Relaxed crystal structures

MgSnO3 (R3c), relaxed in r2SCAN:
{"group": "R3c", "cell": {"a": 5.238, "c": 14.039}, "sites": [["Mg", "6a", 0, 0, 0.2859], ["Sn", "6a", 0, 0, -0.005], ["O", "18b", 0.0355, 0.3635, 0.06]]}
